Relaxed structures: amorphous SiO2/HfO2 with an oxide layer of 75% Sn and 25% Ta

Each slab has the added oxide between SiO2 below and HfO2 above. Learned potentials melted, quenched and relaxed it. DFT then relaxed only its middle, for up to 12 steps.

A slab (Hf24O113Si24Sn6Ta2), relaxed in r2SCAN:
169
Lattice="10.5 0 0 0 10.5 0 0 0 30" pbc="T T F"
O 1.498 8.148 5.444
O 9.318 9.075 5.546
O 4.139 8.991 5.574
O 6.758 9.815 5.814
O 3.448 6.298 5.864
Si 2.994 7.885 6.047
Si 0.307 8.926 6.236
O 0.81 10.486 6.339
Si 5.265 9.789 6.5
Si 8.231 9.89 6.472
O 5.073 0.924 6.675
O 8.931 0.849 6.864
O 4.364 3.748 6.905
O 0.397 2.699 7.117
Si 3.603 5.219 7.125
Si 0.012 1.104 7.227
Si 4.455 2.186 7.512
O 2.082 4.79 7.556
O 2.952 1.601 7.71
O 2.825 8.132 7.655
O 10.45 8.149 7.654
O 5.263 8.869 7.878
O 8.076 9.159 7.905
Si 1.056 3.74 8.225
O 4.382 6.175 8.233
O 8.307 6.559 8.325
Si 4.171 7.804 8.514
Si 9.045 8.014 8.483
O 0.596 0.721 8.725
O 5.297 2.321 8.911
Si 2.056 1.378 9.043
O 6.665 4.502 9.026
O 10.365 4.466 9.032
O 1.811 2.938 9.436
Si 7.563 5.795 9.575
Si 6.062 3.267 9.941
O 3.886 8.197 10.024
O 9.32 8.246 10.089
O 2.804 0.675 10.259
O 6.7 7.015 10.275
Si 10.126 4.575 10.628
O 6.942 2.102 10.747
O 8.599 5.162 10.688
O 0.986 9.459 10.787
O 6.374 9.794 10.782
O 5.045 3.984 10.989
O 0.773 5.579 11.091
Si 6.455 8.223 11.341
Si 10.183 8.742 11.382
O 10.396 3.235 11.539
Si 2.023 10.463 11.499
Si 6.369 0.768 11.55
Si 3.665 8.141 11.633
O 2.711 6.939 11.997
O 4.88 1.168 12.067
O 5.136 7.872 12.191
O 3.091 9.529 12.25
O 9.488 9.856 12.346
O 1.253 1.094 12.362
Si 1.242 6.422 12.383
O 0.128 7.601 12.432
Sn 4.31 2.981 12.481
O 7.569 8.238 12.518
Si 0.892 2.642 12.693
O 7.276 0.484 12.881
O 2.418 3.286 12.951
Si 8.124 9.631 13.169
O 1.385 5.605 13.713
O 0.224 3.004 14.141
O 5.11 3.542 14.105
O 7.721 3.901 14.416
O 6.03 5.943 14.72
O 8.035 9.269 14.751
Si 6.242 4.355 14.944
O 4.984 8.688 14.971
Hf 1.931 4.371 15.181
O 2.326 10.461 15.197
Sn 8.999 2.728 15.309
Sn 6.658 7.648 15.419
O 9.826 0.902 15.582
O 8.426 6.708 15.961
O 7.435 1.609 16.086
O 3.615 4.862 16.057
Ta 3.887 9.796 16.093
O 0.72 5.44 16.21
O 4.967 0.746 16.369
O 1.85 2.678 16.482
O 5.97 3.929 16.528
Sn 1.024 0.739 16.647
Sn 8.177 10.305 16.585
O 9.395 3.77 16.914
O 6.874 8.8 17.02
Ta 9.593 5.849 17.098
Si 4.516 4.705 17.454
Hf 6.038 2.007 17.614
O 4.229 8.617 17.61
O 9.744 9.738 17.569
O 2.396 10.196 17.596
O 4.348 3.057 18.096
O 10.392 7.111 18.222
O 5.371 5.82 18.273
O 7.17 0.278 18.482
O 0.436 1.791 18.46
Hf 2.189 3.277 18.463
O 3.157 5.047 18.493
O 8.445 5.313 18.612
O 7.591 2.646 18.808
O 0.646 4.508 18.905
O 4.539 0.199 19.006
Hf 5.938 9.067 18.951
Hf 9.38 3.428 19.099
Sn 9.578 8.667 19.328
Hf 2.877 9.043 19.253
O 7.601 7.951 19.481
O 0.878 9.545 19.515
O 2.254 7.233 19.844
O 4.641 7.973 20.044
O 2.407 2.168 20.121
Hf 4.196 6.006 20.113
Hf 0.678 0.833 20.384
Hf 7.587 1.136 20.444
Hf 0.822 5.978 20.373
Hf 7.852 6.126 20.404
Hf 4.221 1.298 20.581
O 9.511 2.08 20.591
O 5.92 2.232 20.641
O 9.716 7.24 20.734
O 9.302 10.142 20.748
O 9.4 4.726 20.85
O 6.035 5.288 20.827
O 2.532 4.911 20.944
O 6.207 10.094 20.858
O 2.699 10.245 20.916
O 0.779 0.803 22.532
O 4.264 0.795 22.527
O 7.783 0.797 22.532
O 4.28 6.048 22.53
O 0.78 6.052 22.527
O 7.762 6.051 22.532
O 0.774 3.529 22.73
O 4.273 3.519 22.713
O 7.768 3.525 22.72
O 0.779 8.775 22.719
O 4.277 8.771 22.721
O 7.78 8.775 22.729
Hf 2.526 4.642 23.011
Hf 6.019 4.644 23.015
Hf 9.521 4.64 23.012
Hf 2.527 9.893 23.013
Hf 6.026 9.886 23.011
Hf 9.53 9.894 23.018
Hf 0.775 2.056 24.116
Hf 4.271 2.055 24.108
Hf 7.771 2.058 24.11
Hf 0.778 7.308 24.11
Hf 4.276 7.305 24.114
Hf 7.775 7.304 24.116
O 2.522 0.764 24.488
O 6.021 0.764 24.474
O 9.528 0.766 24.49
O 2.528 3.207 24.539
O 6.018 3.205 24.539
O 9.517 3.205 24.538
O 2.528 6.015 24.482
O 6.021 6.013 24.493
O 9.524 6.015 24.478
O 2.526 8.457 24.54
O 6.025 8.455 24.541
O 9.531 8.455 24.542

A slab (Hf24O113Si24Sn6Ta2), relaxed in r2SCAN:
169
Lattice="10.5 0 0 0 10.5 0 0 0 30" pbc="T T F"
O 9.98 6.447 5.404
O 8.835 9.25 5.424
O 1.002 4.284 5.75
O 8.344 1.584 5.831
Si 9.176 7.733 6.042
O 8.813 4.104 6.145
O 4.013 0.08 6.205
O 3.7 4.014 6.167
Si 10.143 5.045 6.244
O 7.734 7.048 6.234
O 5.351 8.254 6.198
O 2.123 1.965 6.27
Si 8.335 0.041 6.353
O 6.27 3.27 6.415
Si 2.203 3.553 6.575
O 1.362 9.98 6.629
Si 7.845 2.907 6.666
O 6.756 10.362 6.692
O 5.545 5.747 6.785
Si 5.262 9.753 6.821
Si 2.582 0.539 6.858
Si 6.294 7.138 6.915
Si 5.084 4.227 6.983
O 10.095 8.07 7.339
O 9.394 0.018 7.608
Si 0.196 9.522 7.694
O 10.331 5.324 7.846
O 1.98 3.914 8.163
O 7.871 2.614 8.281
O 4.989 9.603 8.408
O 2.798 0.661 8.457
O 6.611 7.559 8.462
O 4.756 4.007 8.553
Si 0.583 4.335 8.893
O 10.26 2.956 9.066
O 0.914 9.46 9.143
Si 5.87 8.668 9.408
Si 8.72 3.108 9.548
Si 1.966 0.018 9.745
O 8.562 4.697 9.866
Si 4.898 4.483 10.072
O 0.991 5.213 10.214
O 3.629 5.441 10.2
O 7.057 9.467 10.177
O 6.182 5.401 10.408
O 4.887 7.988 10.514
O 3.029 9.743 10.641
O 0.937 0.745 10.822
Si 7.707 5.671 10.832
O 8.166 7.2 10.765
O 8.391 2.303 10.906
O 4.888 3.222 11.095
Si 2.309 5.636 11.066
Si 7.987 8.726 11.302
Si 3.563 8.412 11.363
O 9.491 9.34 11.376
O 2.438 7.226 11.473
Si 0.05 10.422 11.957
O 10.363 3.391 12.328
O 2.48 4.603 12.326
Si 9.097 2.408 12.376
O 7.949 5.268 12.384
O 7.183 8.787 12.703
O 9.604 0.944 12.803
O 4.002 8.958 12.839
O 2.796 1.877 12.892
Sn 4.338 3.193 12.962
O 1.108 9.769 13.019
O 8.002 2.923 13.478
Sn 1.295 3.558 13.649
Si 7.372 4.401 13.592
O 5.727 4.547 13.624
Sn 5.668 8.945 13.937
Sn 2.381 0.317 14.083
O 5.456 1.99 14.16
O 3.189 3.899 14.544
O 5.217 7.104 14.545
O 1.12 1.892 14.884
O 0.486 4.87 14.875
O 4.355 10.328 14.941
O 7.594 5.114 15.059
O 6.9 9.402 15.412
Si 5.086 1.215 15.51
Ta 5.861 5.733 15.56
O 1.802 10.277 15.956
Si 3.429 3.542 16.105
O 3.796 1.962 16.244
O 4.634 4.557 16.474
O 9.63 8.908 16.52
O 6.225 1.171 16.668
Hf 0.755 5.471 16.706
O 1.988 3.612 16.817
O 1.9 7.128 16.776
Hf 8.069 9.998 16.817
Hf 1.025 1.582 16.919
O 9.526 1.19 16.997
O 6.253 6.718 17.048
Sn 0.985 8.858 17.091
O 9.556 6.094 17.426
O 1.03 10.473 18.349
O 4.349 0.268 18.584
O 7.725 8.445 18.592
O 7.626 0.395 18.654
Hf 5.763 1.54 18.727
O 0.465 2.689 18.672
O 1.397 5.255 18.667
O 4.057 8.178 18.842
O 7.636 2.968 18.899
O 4.402 3.06 18.871
Hf 5.861 7.195 18.939
Hf 9.225 1.734 19.034
O 0.674 7.976 19.003
Sn 9.215 6.972 19.156
O 4.506 5.73 19.424
Hf 2.575 6.802 19.367
O 7.338 5.99 19.628
Hf 0.83 4.098 20.245
O 9.686 5.355 20.279
Hf 4.15 9.761 20.282
O 9.521 0.228 20.371
Ta 4.079 4.074 20.395
Hf 7.839 4.245 20.417
Hf 0.842 9.67 20.36
Hf 7.657 9.66 20.378
O 5.966 0.436 20.536
O 2.446 0.194 20.654
O 6.008 8.309 20.724
O 9.467 2.936 20.811
O 2.527 2.96 20.82
O 2.497 5.402 20.809
O 2.42 8.173 20.85
O 9.262 8.2 20.8
O 5.911 3.448 20.89
O 0.702 4.149 22.48
O 4.2 4.148 22.484
O 7.705 4.152 22.486
O 0.707 9.398 22.493
O 4.216 9.402 22.491
O 7.711 9.403 22.496
O 0.707 1.625 22.675
O 4.207 1.626 22.681
O 7.707 1.629 22.687
O 0.707 6.878 22.679
O 4.207 6.878 22.678
O 7.706 6.879 22.686
Hf 2.456 2.743 22.965
Hf 5.956 2.744 22.972
Hf 9.458 2.744 22.968
Hf 2.458 7.994 22.974
Hf 5.958 7.995 22.978
Hf 9.458 7.997 22.979
Hf 0.709 0.162 24.071
Hf 4.208 0.16 24.073
Hf 7.708 0.161 24.077
Hf 0.705 5.407 24.063
Hf 4.203 5.408 24.065
Hf 7.705 5.409 24.07
O 2.454 4.118 24.434
O 5.954 4.118 24.439
O 9.456 4.12 24.437
O 2.46 9.369 24.442
O 5.959 9.371 24.447
O 2.455 1.311 24.496
O 5.955 1.311 24.501
O 9.462 1.312 24.498
O 2.456 6.558 24.494
O 5.952 6.558 24.501
O 9.458 6.559 24.498
O 9.459 9.37 24.451

A slab (Hf24O113Si24Sn6Ta2), relaxed in r2SCAN:
169
Lattice="10.5 0 0 0 10.5 0 0 0 30" pbc="T T F"
O 6.786 10.088 5.475
O 1.712 0.873 5.603
O 9.535 0.22 5.68
O 4.285 0.281 5.668
O 4.627 8.132 5.734
O 7.779 2.079 6.034
O 3.583 2.873 6.027
O 4.343 5.45 5.982
O 2.183 6.984 6.05
Si 5.308 9.598 6.085
Si 8.001 0.454 6.213
Si 3.167 1.306 6.236
Si 0.483 0.132 6.415
Si 3.774 6.914 6.446
O 9.868 6.897 6.359
O 8.024 4.979 6.626
O 0.832 9.074 6.688
Si 4.42 4.039 6.81
Si 0.841 7.464 6.837
Si 7.532 3.424 6.958
O 5.934 3.531 7.016
Si 8.569 6.41 7.249
O 7.524 7.674 7.49
O 5.565 9.463 7.683
O 7.997 10.326 7.742
O 3.092 1.121 7.841
O 0.487 0.898 7.862
O 3.866 6.94 8.09
Si 7.041 9.083 8.244
O 8.294 2.97 8.309
O 3.903 4.361 8.324
O 1.005 6.893 8.361
Si 1.804 0.98 8.806
O 9.058 6.115 8.759
O 0.166 4.282 9.128
Si 3.947 5.738 9.197
Si 0.06 5.94 9.321
Si 9.316 3.417 9.485
O 2.179 10.128 9.672
O 7.048 9.036 9.836
O 1.692 2.094 10.027
O 5.365 5.581 9.985
O 9.556 1.977 10.195
O 2.785 5.728 10.319
O 4.767 10.161 10.438
O 8.547 4.284 10.619
O 7.045 1.026 10.786
O 0.074 6.41 10.841
Si 6.304 10.09 10.832
Si 3.22 10.036 10.931
Si 8.559 1.364 11.3
Si 5.778 5.543 11.547
O 6.757 6.832 11.612
O 9.205 10.423 11.638
Si 2.018 2.142 11.651
O 3.019 8.648 11.722
O 3.028 0.882 11.862
Si 2.884 5.26 11.884
O 2.567 3.664 11.965
Si 8.213 4.049 12.182
O 6.61 4.347 12.24
O 6.56 9.422 12.305
O 4.393 5.623 12.4
O 8.437 2.461 12.505
O 0.565 8.718 12.499
Si 7.124 7.96 12.648
O 0.872 1.855 12.804
O 1.936 6.186 12.842
Sn 10.403 6.514 12.773
O 8.746 8.079 12.81
Si 9.677 9.48 12.827
O 9.106 5.046 13.106
Sn 2.264 8.46 13.565
O 4.16 9.443 13.807
O 6.507 7.504 14.073
O 9.636 10.277 14.198
Sn 0.547 1.086 14.622
O 0.354 7.244 14.598
Ta 5.092 8.403 14.909
O 1.86 10.024 15.008
O 3.315 7.482 15.104
O 9.948 2.49 15.53
O 4.704 1.95 15.687
O 1.915 2.937 15.79
O 5.907 9.66 15.967
O 7.753 1.14 16.296
O 0.087 4.954 16.343
Si 0.475 3.418 16.395
Hf 10.242 6.87 16.527
O 8.487 7.793 16.467
O 3.494 5.03 16.673
O 5.252 7.238 16.744
O 0.157 0.266 16.842
Sn 5.941 1.036 16.908
Sn 3.594 2.971 16.958
Ta 3.373 6.819 17.037
O 1.569 7.724 16.982
Hf 1.906 9.826 17.136
Hf 6.926 8.191 17.509
Sn 9.149 1.329 17.604
O 2.796 1.066 17.655
O 0.371 2.817 17.938
O 3.567 9.006 18.049
O 5.246 2.451 18.246
O 6.462 10.044 18.312
O 10.216 6.705 18.601
O 8.368 2.772 18.688
O 3.094 6.496 18.893
O 7.304 6.954 18.93
O 2.957 3.299 18.954
O 8.908 10.25 19.026
Hf 1.623 1.758 19.236
O 1.388 10.121 19.301
Hf 3.689 9.698 20.016
Hf 1.297 6.486 20.125
Hf 4.506 2.776 20.194
Hf 8.819 6.645 20.2
O 5.161 0.726 20.301
O 5.213 4.651 20.335
O 5.222 8.437 20.297
Hf 6.902 10.197 20.265
O 0.007 1.595 20.443
Hf 9.2 3.296 20.377
O 10.46 4.965 20.376
Hf 4.412 6.409 20.518
Hf 10.131 9.958 20.534
O 0.04 7.994 20.7
O 2.85 1.407 20.794
O 7.832 1.332 20.931
O 7.975 4.875 20.861
O 2.68 5.237 20.949
O 2.685 8.128 20.868
O 8.036 8.553 20.896
O 3.968 3.109 22.499
O 9.219 3.105 22.495
O 3.969 6.608 22.498
O 9.218 6.604 22.496
O 3.968 10.106 22.498
O 9.218 10.104 22.497
O 1.44 3.105 22.695
O 6.691 3.104 22.693
O 1.441 6.607 22.693
O 6.689 6.604 22.691
O 1.44 10.107 22.694
O 6.689 10.105 22.692
Hf 2.553 1.356 22.982
Hf 7.803 1.355 22.978
Hf 2.553 4.858 22.982
Hf 7.804 4.855 22.978
Hf 2.554 8.357 22.981
Hf 7.803 8.355 22.979
Hf 5.218 3.105 24.083
Hf 10.466 3.104 24.082
Hf 5.217 6.604 24.082
Hf 10.465 6.604 24.082
Hf 5.217 10.104 24.083
Hf 10.467 10.104 24.083
O 1.111 1.354 24.506
O 3.919 1.358 24.456
O 6.362 1.354 24.505
O 9.168 1.357 24.454
O 1.11 4.855 24.504
O 3.919 4.861 24.458
O 6.362 4.854 24.504
O 9.169 4.856 24.455
O 1.111 8.355 24.506
O 3.92 8.358 24.457
O 6.362 8.354 24.502
O 9.169 8.355 24.454

A slab (Hf24O113Si24Sn6Ta2), relaxed in r2SCAN:
169
Lattice="10.5 0 0 0 10.5 0 0 0 29" pbc="T T F"
O 10.209 9.089 5.097
O 7.659 10.104 5.088
O 9.969 1.146 5.185
O 5.818 1.536 5.202
O 5.078 9.391 5.162
O 4.571 6.675 5.278
O 2.568 8.235 5.298
O 1.618 2.688 5.448
O 4.926 4.071 5.649
Si 9.177 10.267 5.618
Si 6.171 0 5.663
O 2.42 5.132 5.689
O 7.561 3.459 5.837
Si 4.148 8.184 5.752
Si 1.2 8.951 5.812
O 1.77 10.483 5.823
Si 0.911 1.338 5.954
Si 6.017 2.934 6.042
Si 4.015 5.354 6.066
Si 1.333 4.062 6.282
O 10.188 4.301 6.289
Si 8.727 3.839 6.926
O 0.701 8.116 7.116
O 6.209 0.022 7.293
O 9.097 10.41 7.258
O 4.386 8.223 7.374
O 0.667 1.459 7.553
O 5.759 2.565 7.612
O 4.184 5.686 7.675
O 1.819 3.884 7.804
O 8.077 5.046 7.787
O 8.884 2.545 7.899
Si 9.695 1.157 8.144
Si 5.887 1.155 8.403
Si 4.749 7.035 8.435
O 6.361 6.863 8.645
O 4.176 0.618 8.664
Si 0.97 7.788 8.65
O 1.649 6.34 8.849
Si 1.381 4.756 9.071
Si 7.211 5.515 9.066
O 2.193 8.961 9.181
O 10.059 7.973 9.429
O 6.151 4.381 9.557
O 10.345 4.725 9.568
O 9.806 0.734 9.686
Si 3.176 10.333 9.727
O 6.547 1.199 9.821
O 4.186 7.069 9.965
O 2.176 3.957 10.182
O 1.914 0.753 10.277
O 8.173 5.663 10.401
Si 0.429 0.479 10.835
Si 9.661 5.279 10.934
Si 9.815 8.17 11.034
O 4.234 10.343 11.011
Si 5.856 4.074 11.122
O 4.363 3.296 11.303
O 0.232 9.459 11.421
Si 4.339 6.473 11.454
Si 2.908 3.977 11.573
O 10.242 6.676 11.602
O 8.293 8.45 11.562
Hf 5.713 1.196 11.691
O 5.654 5.575 11.744
O 6.753 3.014 11.855
O 3.099 5.547 11.936
O 0.121 1.531 12.032
O 9.947 4.146 12.079
O 7.288 0.281 12.367
O 4.357 7.669 12.526
Si 0.352 2.951 12.743
O 1.968 3.294 12.688
Si 7.873 9.39 12.845
O 4.842 1.59 13.541
O 9.209 9.382 13.746
O 6.623 8.831 13.808
O 3.565 9.55 14.069
Ta 4.916 8.2 14.185
O 0.018 2.847 14.322
O 5.557 6.547 14.863
Sn 4.493 2.409 15.197
O 0.814 8.167 15.541
Sn 9.781 9.637 15.56
O 0.955 0.474 15.658
O 5.925 3.634 15.737
Sn 2.5 9.645 15.709
O 2.937 3.532 15.81
Sn 10.171 6.41 15.912
Sn 1.079 2.664 15.968
O 8.429 5.072 16.017
O 3.804 8.07 16.095
O 8.611 0.543 16.206
O 3.686 0.817 16.241
Sn 6.424 5.461 16.165
O 8.818 7.869 16.274
O 0.363 4.579 16.473
O 10.176 2.442 17.582
O 4.906 5.818 17.65
Hf 9.054 4.184 17.849
O 2.262 9.525 17.844
O 7.376 6.384 17.907
O 10.025 9.442 17.916
O 2.19 2.498 17.969
O 4.775 2.553 17.978
O 7.682 2.64 18.015
O 2.368 6.052 18.025
O 9.969 6.308 17.996
Hf 8.76 0.824 18.121
Hf 3.677 7.746 18.11
O 7.546 9.478 18.127
O 4.741 9.583 18.111
Hf 3.546 4.237 18.188
Hf 3.683 0.819 18.32
Ta 8.766 7.914 18.392
Hf 0.906 2.518 19.506
Hf 6.24 2.608 19.479
O 10.339 4.279 19.461
Hf 6.188 5.969 19.517
Hf 0.982 6.082 19.488
Hf 0.954 9.558 19.452
Hf 6.132 9.578 19.544
O 10.297 0.82 19.589
O 5.067 7.671 19.617
O 4.986 4.321 19.703
O 5.089 0.872 19.811
O 10.232 7.857 19.793
O 2.324 0.762 19.924
O 7.557 0.827 19.906
O 2.333 4.276 19.904
O 7.596 4.388 19.861
O 2.31 7.853 19.869
O 7.613 7.765 19.978
O 1.192 2.56 21.596
O 6.443 2.562 21.6
O 1.197 6.063 21.599
O 6.446 6.06 21.599
O 1.195 9.564 21.599
O 6.446 9.563 21.601
O 3.721 2.562 21.798
O 8.971 2.561 21.796
O 3.724 6.06 21.797
O 8.974 6.061 21.794
O 3.724 9.562 21.797
O 8.972 9.561 21.803
Hf 2.61 0.81 22.082
Hf 7.86 0.811 22.085
Hf 2.61 4.311 22.083
Hf 7.86 4.311 22.082
Hf 2.612 7.811 22.082
Hf 7.861 7.811 22.084
Hf 5.196 2.561 23.187
Hf 10.447 2.56 23.183
Hf 5.198 6.059 23.186
Hf 10.446 6.06 23.184
Hf 5.197 9.561 23.186
Hf 10.45 9.56 23.187
O 1.245 0.812 23.556
O 4.052 0.811 23.609
O 6.494 0.813 23.558
O 9.304 0.813 23.611
O 1.242 4.311 23.554
O 4.051 4.311 23.611
O 6.493 4.31 23.556
O 9.302 4.311 23.607
O 1.244 7.812 23.555
O 4.054 7.812 23.608
O 6.494 7.809 23.557
O 9.303 7.808 23.61

A slab (Hf24O113Si24Sn6Ta2), relaxed in r2SCAN:
169
Lattice="10.5 0 0 0 10.5 0 0 0 30" pbc="T T F"
O 7.376 3.233 5.239
O 6.539 0.26 5.647
Si 7.037 1.801 6.024
O 9.09 5.178 6.139
O 6.461 5.6 6.193
Si 7.638 4.477 6.28
O 8.537 1.467 6.552
O 10.352 9.984 6.609
O 4.227 7.091 6.653
O 6.605 8.215 6.712
O 0.634 2.072 6.832
O 5.668 2.308 6.764
O 10.481 7.232 6.867
Si 6.073 9.755 6.864
Si 5.798 6.813 7.022
O 4.453 9.65 7.001
Si 9.944 0.983 7.139
O 2.06 8.692 7.134
O 3.15 3.108 7.229
O 0.946 4.693 7.241
Si 10.15 5.696 7.265
Si 0.469 8.68 7.385
Si 3.575 8.362 7.471
Si 1.544 3.213 7.57
O 7.687 3.846 7.778
Si 4.573 2.698 7.89
O 6.627 10.364 8.28
O 5.784 6.479 8.63
O 9.738 0.863 8.739
O 4.537 1.378 8.846
O 5.279 3.87 8.805
O 9.519 5.755 8.758
O 0.088 8.867 8.966
O 3.736 7.984 9.06
O 1.504 2.949 9.158
Si 6.876 3.673 9.162
Si 5.978 0.838 9.411
O 6.952 2.135 9.656
Si 4.673 6.852 9.779
O 7.417 4.878 10.126
Si 8.817 5.758 10.196
Si 10.053 0.91 10.318
O 3.787 5.611 10.413
Si 9.982 8.543 10.441
O 8.813 7.367 10.524
O 5.813 0.022 10.748
O 1.157 1.038 10.707
Si 1.77 2.56 10.719
O 9.319 2.231 10.939
O 9.454 10.019 10.913
O 5.504 7.443 11.046
O 3.313 3.027 11.054
O 9.564 4.95 11.371
O 0.664 8.102 11.46
Si 3.828 4.474 11.607
O 0.905 3.319 11.879
Si 9.781 3.432 11.939
Si 6.377 0.011 12.245
O 5.375 4.549 12.241
O 7.276 9.164 12.35
O 7.144 1.368 12.646
Sn 5.762 6.457 12.688
O 2.908 4.865 12.879
Si 0.611 8.268 13.087
O 5.077 10.299 13.174
O 8.985 3.312 13.367
O 9.519 8.183 13.454
Si 7.982 8.5 13.63
O 1.085 9.681 13.639
O 2.944 1.287 13.845
O 7.279 7.001 13.822
O 1.476 7.122 13.796
O 4.296 6.914 13.911
Sn 7.104 2.625 14.17
Si 4.385 0.757 14.284
Ta 2.283 5.511 14.545
O 5.305 2.011 14.738
O 0.538 4.873 14.679
O 7.557 9.51 14.829
O 0.18 1.927 14.875
Hf 1.498 0.571 14.975
O 7.575 4.357 15.202
Hf 9.826 3.582 15.476
Sn 4.384 8.088 15.49
O 4.122 10.079 15.458
O 7.911 1.593 15.702
O 2.886 4.203 15.805
Si 7.918 0.006 16.073
O 2.887 6.77 16.083
O 9.37 7.439 16.132
Sn 7.793 6.122 16.343
O 9.548 10.266 16.265
O 6.081 7.332 16.352
O 2.503 1.309 16.614
O 1.57 9.359 16.572
Ta 10.319 8.766 17.022
O 9.211 4.88 17.058
O 0.557 3.342 17.162
O 4.095 8.507 17.441
O 7.098 9.952 17.35
Hf 2.595 3.144 17.519
Hf 3.033 10.346 17.961
Hf 3.074 6.71 18.139
O 7.575 6.898 18.205
Hf 6.036 8.434 18.358
O 3.917 1.812 18.53
O 3.679 4.726 18.488
O 1.075 6.037 18.68
O 9.645 8.996 18.69
Hf 10.285 4.345 18.808
O 1.429 0.413 18.949
O 4.885 6.821 19.145
O 2.207 8.239 19.218
O 4.864 10.021 19.217
O 1.57 3.323 19.403
O 8.136 4.475 19.37
O 9.735 2.781 20.118
Sn 8.069 6.412 20.079
O 7.204 8.347 20.142
Hf 4.849 1.275 20.179
O 5.721 3.233 20.248
Hf 4.67 5.103 20.262
Hf 1.115 1.643 20.387
Hf 1.147 7.131 20.478
Hf 8.81 9.544 20.498
Sn 7.783 2.957 20.667
O 9.946 5.769 20.695
O 6.932 1 20.77
O 2.91 5.984 20.919
O 9.994 0.545 21.018
O 3.03 1.123 21.016
O 6.454 5.773 21.005
O 10.032 8.203 21.08
O 1.253 4.452 22.586
O 4.747 4.453 22.585
O 8.25 4.457 22.58
O 1.247 9.703 22.583
O 4.756 9.704 22.581
O 8.246 9.705 22.583
O 1.249 1.728 22.783
O 4.752 1.728 22.776
O 8.25 1.733 22.767
O 1.252 6.978 22.778
O 4.75 6.98 22.774
O 8.249 6.981 22.776
Hf 2.999 0.616 23.066
Hf 6.502 0.613 23.065
Hf 9.997 0.615 23.067
Hf 3 5.863 23.071
Hf 6.499 5.865 23.066
Hf 9.999 5.867 23.066
Hf 1.249 3.201 24.17
Hf 4.752 3.198 24.168
Hf 8.249 3.199 24.162
Hf 1.25 8.449 24.166
Hf 4.751 8.449 24.166
Hf 8.249 8.45 24.167
O 2.999 4.491 24.544
O 6.498 4.49 24.536
O 9.998 4.493 24.537
O 3 9.742 24.535
O 6.499 9.742 24.541
O 9.995 9.743 24.538
O 6.504 2.048 24.591
O 3.001 2.05 24.594
O 9.995 2.051 24.593
O 3.001 7.302 24.594
O 6.498 7.299 24.593
O 9.999 7.301 24.592
